Relaxed structures from a DFT study of interstitial H in ZnSe (F-43m)

They can include metastable forms, forms that only their symmetry keeps from distorting, and reference structures, such as a clean host or a free molecule. Many lattices were held, and may come from another functional. Learned potentials proposed many of the starting structures, and made any amorphous part.

A supercell with the defect (1 H, 32 Se and 32 Zn atoms, charge +1), relaxed in r2SCAN:
65
Lattice="0 11.333 0 -11.333 0 0 0 0 11.333" pbc="T T T"
Zn -5.704 5.669 0.024
Zn -11.331 11.295 0.024
H -2.061 3.602 0.81
Se -9.913 1.407 1.406
Se -4.288 1.378 1.447
Se -7.103 4.249 1.415
Se -9.889 7.11 1.432
Se -4.259 7.086 1.406
Se -7.094 9.906 1.428
Se -1.417 9.897 1.415
Se -1.197 4.47 1.629
Zn -5.707 2.853 2.84
Zn -8.486 5.677 2.848
Zn -11.322 8.513 2.848
Zn -5.669 8.502 2.84
Zn -8.497 11.331 2.84
Zn -2.813 11.293 2.84
Zn -11.229 2.751 2.942
Zn -2.916 5.77 2.941
Se -7.082 1.416 4.251
Se -1.426 1.406 4.252
Se -4.26 4.24 4.252
Se -9.884 4.267 4.28
Se -7.073 7.093 4.255
Se -1.399 7.115 4.279
Se -9.906 9.926 4.254
Se -4.25 9.918 4.251
Zn -8.489 2.824 5.682
Zn -2.841 2.825 5.668
Zn -11.321 5.679 5.684
Zn -5.668 5.673 5.67
Zn -8.494 8.506 5.671
Zn -2.843 8.51 5.682
Zn -11.326 11.331 5.67
Zn -5.67 11.329 5.67
Se -9.915 1.417 7.084
Se -4.25 1.416 7.083
Se -7.089 4.265 7.07
Se -1.416 4.25 7.059
Se -9.905 7.094 7.087
Se -4.249 7.085 7.084
Se -7.08 9.92 7.085
Se -1.401 9.91 7.07
Zn -5.711 2.83 8.458
Zn -11.33 2.857 8.465
Zn -8.495 5.674 8.497
Zn -2.809 5.67 8.465
Zn -11.325 8.504 8.497
Zn -5.67 8.499 8.499
Zn -8.5 11.329 8.5
Zn -2.836 11.288 8.458
Se -7.082 1.417 9.915
Se -1.386 1.381 9.874
Se -9.908 4.244 9.901
Se -4.285 4.281 9.875
Se -7.08 7.085 9.916
Se -1.422 7.092 9.902
Se -9.914 9.919 9.916
Se -4.249 9.917 9.915
Zn -3.251 2.416 10.916
Zn -11.233 5.767 11.246
Zn -8.502 2.826 11.33
Zn -8.492 8.508 11.325
Zn -2.84 8.498 11.33
Zn -5.711 11.288 11.331

A supercell with the defect (1 H, 32 Se and 32 Zn atoms, charge +1), relaxed in HSE06:
65
Lattice="0 11.333 0 -11.333 0 0 0 0 11.333" pbc="T T T"
Zn -5.703 5.665 0.024
Zn -0.002 11.296 0.024
H -2.057 3.608 0.84
Se -9.917 1.406 1.406
Se -4.289 1.378 1.447
Se -7.107 4.246 1.412
Se -9.887 7.112 1.434
Se -4.26 7.083 1.407
Se -7.094 9.905 1.429
Se -1.42 9.892 1.412
Se -1.191 4.476 1.642
Zn -8.496 -0.001 2.838
Zn -5.704 2.857 2.838
Zn -8.481 5.68 2.848
Zn -11.32 8.518 2.847
Zn -5.668 8.503 2.84
Zn -2.809 11.295 2.838
Zn -11.223 2.753 2.948
Zn -2.913 5.776 2.948
Se -7.08 1.417 4.249
Se -4.25 9.919 4.249
Se -1.425 1.406 4.252
Se -4.26 4.241 4.252
Se -9.88 4.27 4.283
Se -7.072 7.094 4.257
Se -1.396 7.119 4.283
Se -9.905 9.928 4.254
Zn -8.487 2.819 5.682
Zn -2.843 2.823 5.667
Zn -11.318 5.681 5.686
Zn -5.669 5.673 5.671
Zn -8.493 8.507 5.671
Zn -2.847 8.513 5.681
Zn -11.325 11.33 5.67
Zn -5.671 11.328 5.668
Se -9.915 1.417 7.085
Se -4.251 1.415 7.083
Se -1.417 4.25 7.056
Se -7.094 4.265 7.07
Se -9.904 7.095 7.089
Se -4.25 7.084 7.085
Se -7.08 9.92 7.085
Se -1.401 9.906 7.069
Zn -5.714 2.831 8.454
Zn -11.33 2.859 8.462
Zn -8.495 5.675 8.498
Zn -2.807 5.669 8.462
Zn -11.325 8.504 8.498
Zn -5.671 8.498 8.499
Zn -8.501 11.328 8.499
Zn -2.836 11.285 8.453
Se -7.082 1.416 9.914
Se -1.386 1.378 9.87
Se -9.911 4.243 9.902
Se -4.288 4.28 9.87
Se -7.08 7.084 9.917
Se -1.424 7.088 9.902
Se -9.916 9.92 9.916
Se -4.25 9.918 9.914
Zn -3.262 2.404 10.901
Zn -11.23 5.769 11.249
Zn -8.505 2.822 11.326
Zn -8.49 8.51 11.323
Zn -2.845 8.494 11.326
Zn -5.711 11.288 11.331

A supercell with the defect (1 H, 32 Se and 32 Zn atoms, charge +1), relaxed in PBEsol:
65
Lattice="0 11.333 0 -11.333 0 0 0 0 11.333" pbc="T T T"
Zn -5.705 5.663 0.025
Zn -0.003 11.295 0.025
H -2.072 3.592 0.826
Se -9.917 1.407 1.406
Se -4.293 1.374 1.449
Se -7.108 4.246 1.414
Se -9.887 7.112 1.433
Se -4.259 7.081 1.407
Se -7.093 9.906 1.427
Se -1.421 9.892 1.413
Se -1.183 4.482 1.638
Zn -8.498 -0.001 2.837
Zn -5.706 2.856 2.841
Zn -8.483 5.679 2.849
Zn -11.321 8.516 2.849
Zn -5.667 8.501 2.837
Zn -2.81 11.293 2.84
Zn -11.227 2.76 2.944
Zn -2.906 5.771 2.944
Se -7.082 1.416 4.25
Se -4.251 9.918 4.25
Se -1.425 1.407 4.252
Se -4.259 4.242 4.252
Se -9.879 4.27 4.285
Se -7.071 7.094 4.254
Se -1.397 7.121 4.284
Se -9.905 9.928 4.254
Zn -8.486 2.82 5.684
Zn -2.843 2.823 5.667
Zn -11.318 5.682 5.686
Zn -5.668 5.673 5.67
Zn -8.493 8.507 5.669
Zn -2.846 8.514 5.684
Zn -11.327 11.331 5.67
Zn -5.673 11.327 5.668
Se -9.915 1.417 7.084
Se -4.252 1.414 7.081
Se -7.087 4.263 7.071
Se -1.416 4.25 7.056
Se -9.903 7.097 7.087
Se -4.249 7.084 7.084
Se -7.081 9.919 7.085
Se -1.404 9.913 7.071
Zn -5.709 2.824 8.46
Zn -11.331 2.859 8.464
Zn -8.492 5.675 8.494
Zn -2.807 5.669 8.464
Zn -11.324 8.507 8.494
Zn -5.673 8.497 8.499
Zn -8.503 11.327 8.498
Zn -2.842 11.29 8.46
Se -7.085 1.415 9.913
Se -1.386 1.378 9.869
Se -9.906 4.246 9.898
Se -4.288 4.28 9.869
Se -7.08 7.083 9.916
Se -1.42 7.093 9.898
Se -9.916 9.92 9.916
Se -4.251 9.915 9.913
Zn -3.246 2.42 10.923
Zn -11.232 5.768 11.246
Zn -8.507 2.822 11.326
Zn -8.491 8.509 11.322
Zn -2.845 8.492 11.327
Zn -5.71 11.289 11.326

A supercell with the defect (1 H, 32 Se and 32 Zn atoms, charge +1), relaxed in RPBE:
65
Lattice="0 11.333 0 -11.333 0 0 0 0 11.333" pbc="T T T"
Zn -5.706 5.665 0.028
Zn -5.709 11.29 0.006
Zn -0.001 11.294 0.028
H -2.087 3.578 0.822
Se -9.916 1.408 1.404
Se -7.11 4.247 1.413
Se -9.893 7.106 1.43
Se -4.259 7.084 1.404
Se -7.097 9.902 1.43
Se -1.419 9.889 1.413
Se -4.288 1.378 1.46
Se -1.203 4.463 1.626
Zn -8.497 0.002 2.838
Zn -5.708 2.86 2.841
Zn -8.486 5.681 2.848
Zn -11.319 8.513 2.848
Zn -5.665 8.503 2.838
Zn -2.806 11.291 2.84
Zn -11.231 2.754 2.941
Zn -2.913 5.768 2.94
Se -7.08 1.416 4.25
Se -1.427 1.406 4.253
Se -4.26 4.24 4.253
Se -9.883 4.27 4.281
Se -7.071 7.095 4.253
Se -1.398 7.116 4.28
Se -9.905 9.928 4.253
Se -4.25 9.919 4.25
Zn -11.325 -0.001 5.67
Zn -8.488 2.82 5.682
Zn -2.845 2.821 5.669
Zn -11.318 5.682 5.684
Zn -5.667 5.675 5.67
Zn -8.492 8.508 5.669
Zn -2.847 8.512 5.682
Zn -5.67 11.33 5.671
Se -9.914 1.417 7.085
Se -4.25 1.416 7.087
Se -7.09 4.266 7.069
Se -1.416 4.25 7.054
Se -9.902 7.097 7.086
Se -4.25 7.086 7.085
Se -7.079 9.92 7.085
Se -1.4 9.909 7.069
Zn -5.707 2.836 8.462
Zn -11.329 2.861 8.462
Zn -8.493 5.677 8.495
Zn -2.805 5.67 8.462
Zn -11.322 8.507 8.496
Zn -5.67 8.501 8.501
Zn -8.498 11.33 8.501
Zn -2.83 11.292 8.462
Se -7.078 1.417 9.915
Se -1.376 1.384 9.875
Se -9.905 4.243 9.897
Se -4.283 4.291 9.876
Se -7.079 7.085 9.916
Se -1.423 7.094 9.898
Se -9.914 9.921 9.916
Se -4.249 9.921 9.915
Zn -3.251 2.415 10.918
Zn -11.24 5.758 11.242
Zn -8.504 2.821 11.324
Zn -8.494 8.506 11.322
Zn -2.845 8.495 11.324
